Relaxed structures: P4/mbm Hf3Ge2(100) on Fm-3m Au(111)

4 cells of Hf3Ge2(100) on 15 of Au(111), with [012] along [3-41]; the film is strained by +2.5% and +2.5% in the plane and −1.3% along its normal. The learned potential PET-MAD placed the film on the substrate, for up to three pairs of terminations. DFT then relaxed up to 6 Å on each side of the interface, with the rest of the substrate held and the rest of the film rigid, and the same atoms of each slab alone.

The interface (75 Au, 32 Ge and 48 Hf atoms), relaxed in r2SCAN+rVV10:
155
Lattice="-2.9074 10.0714 0 -10.1757 -2.5178 0 0 0 38.4" pbc="T T F"
Au -10.174 -0.842 6.924
Au -7.267 -0.842 6.924
Au -4.359 -0.842 6.924
Au -8.721 1.676 6.924
Au -5.813 1.676 6.924
Au -2.906 1.676 6.924
Au -10.174 4.194 6.924
Au -7.267 4.194 6.924
Au -4.359 4.194 6.924
Au -1.452 4.194 6.924
Au -11.628 6.712 6.924
Au -8.721 6.711 6.924
Au -5.813 6.711 6.924
Au -2.906 6.711 6.924
Au -4.359 9.229 6.924
Au -8.722 -0.004 9.351
Au -5.814 -0.004 9.351
Au -2.907 -0.004 9.351
Au -10.176 2.514 9.351
Au -7.268 2.514 9.351
Au -4.361 2.514 9.351
Au -1.454 2.514 9.351
Au -11.629 5.032 9.351
Au -8.722 5.032 9.351
Au -5.814 5.032 9.351
Au -2.907 5.032 9.351
Au -10.176 7.55 9.351
Au -7.268 7.55 9.351
Au -4.361 7.55 9.351
Au -2.907 10.067 9.351
Au -8.722 -1.679 11.723
Au -10.176 0.839 11.723
Au -7.268 0.839 11.723
Au -4.361 0.839 11.723
Au -1.454 0.839 11.723
Au -11.629 3.357 11.723
Au -8.722 3.357 11.723
Au -5.815 3.357 11.723
Au -2.907 3.357 11.723
Au -10.176 5.875 11.723
Au -7.268 5.875 11.723
Au -4.361 5.875 11.723
Au -8.722 8.393 11.723
Au -5.815 8.393 11.723
Au -2.907 8.393 11.723
Au -4.473 -0.837 13.979
Au -5.705 1.904 14.004
Au -10.137 4.061 14.042
Au -2.954 6.716 14.048
Au -4.21 9.297 14.019
Au -7.454 -1.097 14.095
Au -8.53 1.533 14.06
Au -2.866 1.66 14.064
Au -1.516 4.128 14.084
Au -7.292 4.288 14.088
Au -5.8 6.635 14.085
Au -11.535 6.508 14.278
Au -8.659 6.716 14.447
Au -10.21 -0.772 14.529
Au -4.309 4.255 14.527
Au -6.051 0.165 16.014
Au -5.831 8.524 16.04
Au -9.997 2.108 16.245
Au -6.809 3.025 16.464
Au -9.919 5.162 16.523
Au -2.297 5.707 16.482
Au -2.993 9.595 16.556
Au -3.343 1.398 16.698
Au -0.743 2.158 17.336
Au -7.254 5.691 17.334
Au -10.576 7.772 17.284
Au -4.293 3.941 17.381
Au -8.153 0.681 17.759
Au -4.458 6.941 17.758
Au -7.81 8.691 17.87
Hf -11.984 5.256 18.313
Hf -2.181 -0.393 18.409
Hf -5.484 1.478 18.409
Hf -8.817 3.419 18.36
Ge -10.182 1.104 19.399
Ge -3.122 5.406 19.382
Hf -9.538 -1.714 19.519
Ge -6.864 -0.874 19.465
Hf -2.65 2.644 19.523
Hf -9.17 6.418 19.534
Ge -6.455 7.274 19.47
Hf -5.897 4.533 19.636
Hf -7.736 1.39 20.741
Hf -10.986 3.317 20.724
Hf -4.07 7.672 20.741
Hf -4.441 -0.512 20.764
Ge -11.549 6.118 20.929
Ge -1.718 0.444 20.965
Ge -4.992 2.308 20.981
Ge -8.288 4.216 20.967
Hf -7.322 -1.688 21.934
Hf -10.569 0.198 21.919
Hf -3.686 4.618 21.918
Hf -6.961 6.498 21.944
Ge -5.979 0.644 22.837
Ge -9.244 2.53 22.835
Ge -2.338 6.942 22.835
Ge -5.601 8.824 22.838
Hf -3.233 1.598 23.115
Hf -6.511 3.486 23.111
Hf -9.793 5.377 23.114
Hf -2.873 9.784 23.104
Hf -8.337 0.326 24.215
Hf -1.432 4.732 24.215
Hf -4.703 6.62 24.215
Hf -7.973 8.509 24.215
Ge -0.886 1.901 24.521
Ge -4.157 3.79 24.521
Ge -7.428 5.678 24.521
Ge -10.698 7.566 24.521
Hf -2.225 -0.424 25.428
Hf -5.495 1.464 25.428
Hf -8.766 3.353 25.428
Hf -12.037 5.241 25.428
Ge -6.84 -0.856 26.336
Ge -10.11 1.032 26.336
Ge -3.205 5.439 26.336
Ge -6.476 7.327 26.336
Hf -9.563 -1.798 26.641
Hf -2.658 2.608 26.641
Hf -5.929 4.496 26.641
Hf -9.2 6.385 26.641
Hf -4.473 -0.536 27.764
Hf -7.743 1.353 27.764
Hf -11.014 3.241 27.764
Hf -4.109 7.647 27.764
Ge -1.757 0.392 28.033
Ge -5.028 2.281 28.033
Ge -8.299 4.169 28.033
Ge -11.569 6.058 28.033
Hf -7.314 -1.68 28.865
Hf -10.585 0.209 28.865
Hf -3.68 4.615 28.865
Hf -6.951 6.503 28.865
Ge -5.961 0.665 29.952
Ge -9.232 2.554 29.952
Ge -2.327 6.96 29.952
Ge -5.598 8.848 29.952
Hf -3.206 1.663 30.122
Hf -6.477 3.551 30.122
Hf -9.748 5.44 30.122
Hf -2.843 9.846 30.122
Hf -8.436 0.158 31.026
Hf -1.531 4.564 31.026
Hf -4.801 6.452 31.026
Hf -8.072 8.341 31.026
Ge -0.837 1.988 31.48
Ge -4.108 3.876 31.48
Ge -7.378 5.765 31.48
Ge -10.649 7.653 31.48

The strained slab of P4/mbm Hf3Ge2(100) alone (32 Ge and 48 Hf atoms), relaxed in r2SCAN+rVV10:
80
Lattice="-2.9074 10.0714 0 -10.1757 -2.5178 0 0 0 26.88" pbc="T T F"
Hf -2.106 -0.499 6.974
Hf -5.629 1.535 6.973
Hf -8.649 3.279 6.974
Hf -12.169 5.312 6.974
Ge -6.846 -0.866 7.677
Ge -10.119 1.024 7.677
Ge -3.212 5.429 7.677
Ge -6.485 7.318 7.677
Hf -2.647 2.635 8.05
Hf -9.549 -1.769 8.052
Hf -5.915 4.525 8.052
Hf -9.188 6.412 8.05
Hf -4.47 -0.525 9.119
Hf -11.012 3.251 9.119
Hf -7.748 1.351 9.173
Hf -4.113 7.646 9.173
Ge -1.744 0.417 9.435
Ge -5.018 2.307 9.435
Ge -8.285 4.194 9.436
Ge -11.559 6.084 9.436
Hf -7.31 -1.684 10.325
Hf -10.596 0.213 10.325
Hf -3.676 4.61 10.325
Hf -6.962 6.507 10.325
Ge -5.974 0.634 11.267
Ge -9.256 2.529 11.267
Ge -2.34 6.929 11.267
Ge -5.622 8.823 11.267
Hf -3.247 1.593 11.549
Hf -9.789 5.37 11.55
Hf -6.519 3.48 11.558
Hf -2.884 9.775 11.558
Hf -8.342 0.324 12.642
Hf -1.437 4.73 12.642
Hf -4.707 6.618 12.642
Hf -7.978 8.507 12.642
Ge -0.891 1.899 12.948
Ge -4.162 3.787 12.948
Ge -7.432 5.676 12.948
Ge -10.703 7.564 12.948
Hf -2.229 -0.426 13.855
Hf -5.5 1.462 13.855
Hf -8.771 3.35 13.855
Hf -12.042 5.239 13.855
Ge -6.844 -0.858 14.763
Ge -10.115 1.03 14.763
Ge -3.21 5.436 14.763
Ge -6.481 7.325 14.763
Hf -9.568 -1.8 15.068
Hf -2.663 2.606 15.068
Hf -5.934 4.494 15.068
Hf -9.204 6.383 15.068
Hf -4.477 -0.538 16.19
Hf -7.748 1.351 16.19
Hf -11.019 3.239 16.19
Hf -4.114 7.645 16.19
Ge -1.762 0.39 16.46
Ge -5.032 2.279 16.46
Ge -8.303 4.167 16.46
Ge -11.574 6.055 16.46
Hf -7.319 -1.682 17.292
Hf -10.589 0.207 17.292
Hf -3.685 4.613 17.292
Hf -6.955 6.501 17.292
Ge -5.966 0.663 18.379
Ge -9.236 2.551 18.379
Ge -2.332 6.958 18.379
Ge -5.602 8.846 18.379
Hf -3.211 1.661 18.549
Hf -6.482 3.549 18.549
Hf -9.752 5.437 18.549
Hf -2.847 9.844 18.549
Hf -8.44 0.155 19.453
Hf -1.535 4.562 19.453
Hf -4.806 6.45 19.453
Hf -8.077 8.338 19.453
Ge -0.842 1.986 19.907
Ge -4.112 3.874 19.907
Ge -7.383 5.763 19.907
Ge -10.654 7.651 19.907

The interface (75 Au, 32 Ge and 48 Hf atoms), relaxed in r2SCAN+rVV10:
155
Lattice="-2.9074 10.0714 0 -10.1757 -2.5178 0 0 0 38.4" pbc="T T F"
Au -10.174 -0.842 6.973
Au -7.267 -0.842 6.973
Au -4.359 -0.842 6.973
Au -8.721 1.676 6.973
Au -5.813 1.676 6.973
Au -2.906 1.676 6.973
Au -10.174 4.194 6.973
Au -7.267 4.194 6.973
Au -4.359 4.194 6.973
Au -1.452 4.194 6.973
Au -11.628 6.712 6.973
Au -8.721 6.711 6.973
Au -5.813 6.711 6.973
Au -2.906 6.711 6.973
Au -4.359 9.229 6.973
Au -8.722 -0.004 9.4
Au -5.814 -0.004 9.4
Au -2.907 -0.004 9.4
Au -10.176 2.514 9.4
Au -7.268 2.514 9.4
Au -4.361 2.514 9.4
Au -1.454 2.514 9.4
Au -11.629 5.032 9.4
Au -8.722 5.032 9.4
Au -5.814 5.032 9.4
Au -2.907 5.032 9.4
Au -10.176 7.55 9.4
Au -7.268 7.55 9.4
Au -4.361 7.55 9.4
Au -2.907 10.067 9.4
Au -8.722 -1.679 11.771
Au -10.176 0.839 11.771
Au -7.268 0.839 11.771
Au -4.361 0.839 11.771
Au -1.454 0.839 11.771
Au -11.629 3.357 11.771
Au -8.722 3.357 11.771
Au -5.815 3.357 11.771
Au -2.907 3.357 11.771
Au -10.176 5.875 11.771
Au -7.268 5.875 11.771
Au -4.361 5.875 11.771
Au -8.722 8.393 11.771
Au -5.815 8.393 11.771
Au -2.907 8.393 11.771
Au -8.76 1.595 14.018
Au -2.936 6.577 14.022
Au -7.015 -0.942 14.112
Au -5.806 1.802 14.099
Au -2.709 1.948 14.132
Au -8.829 6.482 14.07
Au -6.006 6.851 14.103
Au -4.209 9.264 14.114
Au -10.1 -0.891 14.159
Au -4.123 -0.493 14.189
Au -10.275 3.994 14.233
Au -4.41 4.199 14.202
Au -7.332 4.148 14.301
Au -11.588 6.626 14.304
Au -1.536 4.182 15.502
Au -8.009 7.952 16.183
Au -8.438 -0.086 16.252
Au -4.582 6.093 16.276
Au -5.711 0.579 16.51
Au -9.05 2.661 16.494
Au -12.081 4.459 16.486
Au -5.375 8.789 16.513
Au -5.974 3.621 16.695
Au -9.386 5.574 16.714
Au -12.802 7.562 16.669
Au -2.888 1.743 16.811
Au -10.626 0.351 17.82
Au -3.144 4.406 17.848
Au -6.746 6.287 17.943
Au -10.098 8.22 17.937
Ge -8.088 3.959 18.447
Ge -1.612 0.154 18.462
Ge -4.898 2.042 18.463
Ge -11.445 5.907 18.453
Hf -4.289 -0.693 18.709
Hf -7.576 1.206 18.694
Hf -10.78 3.186 18.726
Hf -3.911 7.49 18.705
Hf -9.439 -1.927 19.774
Hf -2.505 2.395 19.831
Hf -5.698 4.298 19.775
Hf -9.039 6.187 19.801
Ge -6.594 -0.908 20.216
Ge -9.881 0.981 20.194
Ge -2.955 5.379 20.203
Ge -6.234 7.277 20.22
Hf -5.3 1.347 21.009
Hf -8.544 3.233 20.998
Hf -11.848 5.144 21.001
Hf -4.928 9.526 21.01
Ge -0.69 1.772 21.917
Ge -3.957 3.656 21.917
Ge -7.219 5.539 21.896
Ge -10.513 7.443 21.895
Hf -8.147 0.194 22.222
Hf -11.407 2.087 22.233
Hf -4.505 6.483 22.225
Hf -7.782 8.369 22.237
Hf -3.05 1.457 23.301
Hf -6.32 3.345 23.298
Hf -9.587 5.243 23.284
Hf -12.864 7.124 23.298
Ge -5.774 0.519 23.596
Ge -9.045 2.407 23.596
Ge -2.14 6.813 23.596
Ge -5.411 8.702 23.596
Hf -10.383 0.082 24.502
Hf -3.478 4.488 24.502
Hf -6.749 6.376 24.502
Hf -10.02 8.265 24.502
Ge -1.552 0.279 25.411
Ge -4.823 2.168 25.411
Ge -8.093 4.056 25.411
Ge -11.364 5.944 25.411
Hf -4.275 -0.663 25.716
Hf -7.546 1.225 25.716
Hf -10.817 3.114 25.716
Hf -3.912 7.52 25.716
Hf -9.36 -1.915 26.772
Hf -2.455 2.491 26.772
Hf -5.726 4.38 26.772
Hf -8.997 6.268 26.772
Ge -6.639 -0.98 27.085
Ge -9.909 0.908 27.085
Ge -3.004 5.314 27.085
Ge -6.275 7.203 27.085
Hf -5.299 1.343 28.005
Hf -8.569 3.232 28.005
Hf -11.84 5.12 28.005
Hf -4.935 9.527 28.005
Ge -0.691 1.766 28.898
Ge -3.962 3.655 28.898
Ge -7.233 5.543 28.898
Ge -10.504 7.431 28.898
Hf -8.139 0.203 29.218
Hf -11.41 2.092 29.218
Hf -4.505 6.498 29.218
Hf -7.775 8.386 29.218
Hf -3.058 1.445 30.263
Hf -6.329 3.333 30.263
Hf -9.599 5.222 30.263
Hf -12.87 7.11 30.263
Ge -5.75 0.565 30.641
Ge -9.02 2.454 30.641
Ge -2.115 6.86 30.641
Ge -5.386 8.748 30.641
Hf -10.363 0.12 31.38
Hf -3.458 4.527 31.38
Hf -6.728 6.415 31.38
Hf -9.999 8.303 31.38

The strained slab of P4/mbm Hf3Ge2(100) alone (32 Ge and 48 Hf atoms), relaxed in r2SCAN+rVV10:
80
Lattice="-2.9074 10.0714 0 -10.1757 -2.5178 0 0 0 26.88" pbc="T T F"
Ge -1.593 0.222 6.948
Ge -4.864 2.11 6.948
Ge -8.135 3.999 6.948
Ge -11.405 5.887 6.948
Hf -4.161 -0.449 7.416
Hf -7.432 1.439 7.417
Hf -10.702 3.328 7.416
Hf -3.797 7.734 7.417
Hf -9.417 -2 8.317
Hf -2.513 2.406 8.317
Hf -5.783 4.294 8.317
Hf -9.054 6.183 8.317
Ge -6.644 -0.974 8.495
Ge -9.915 0.914 8.495
Ge -3.01 5.32 8.495
Ge -6.281 7.208 8.495
Hf -5.306 1.344 9.574
Hf -8.577 3.233 9.574
Hf -11.847 5.121 9.574
Hf -4.943 9.527 9.574
Ge -0.688 1.789 10.413
Ge -3.959 3.678 10.413
Ge -7.229 5.566 10.413
Ge -10.5 7.454 10.413
Hf -8.144 0.206 10.677
Hf -11.415 2.094 10.677
Hf -4.51 6.5 10.677
Hf -7.78 8.388 10.677
Hf -3.048 1.478 11.826
Hf -6.319 3.366 11.826
Hf -9.589 5.255 11.826
Hf -12.86 7.143 11.826
Ge -5.788 0.511 12.117
Ge -9.059 2.399 12.117
Ge -2.154 6.806 12.117
Ge -5.424 8.694 12.117
Hf -10.397 0.074 13.024
Hf -3.492 4.48 13.024
Hf -6.763 6.368 13.024
Hf -10.034 8.257 13.024
Ge -1.566 0.271 13.932
Ge -4.836 2.16 13.932
Ge -8.107 4.048 13.932
Ge -11.378 5.936 13.932
Hf -4.289 -0.671 14.237
Hf -7.56 1.218 14.237
Hf -10.831 3.106 14.237
Hf -3.926 7.512 14.237
Hf -9.374 -1.923 15.293
Hf -2.469 2.483 15.293
Hf -5.74 4.372 15.293
Hf -9.01 6.26 15.293
Ge -6.652 -0.988 15.606
Ge -9.923 0.9 15.606
Ge -3.018 5.307 15.606
Ge -6.289 7.195 15.606
Hf -5.312 1.336 16.527
Hf -8.583 3.224 16.527
Hf -11.854 5.112 16.527
Hf -4.949 9.519 16.527
Ge -0.705 1.758 17.42
Ge -3.976 3.647 17.42
Ge -7.247 5.535 17.42
Ge -10.518 7.423 17.42
Hf -8.153 0.196 17.739
Hf -11.423 2.084 17.739
Hf -4.518 6.49 17.739
Hf -7.789 8.379 17.739
Hf -3.072 1.437 18.785
Hf -6.342 3.325 18.785
Hf -9.613 5.214 18.785
Hf -12.884 7.102 18.785
Ge -5.763 0.557 19.163
Ge -9.034 2.446 19.163
Ge -2.129 6.852 19.163
Ge -5.4 8.74 19.163
Hf -10.376 0.113 19.902
Hf -3.471 4.519 19.902
Hf -6.742 6.407 19.902
Hf -10.013 8.296 19.902
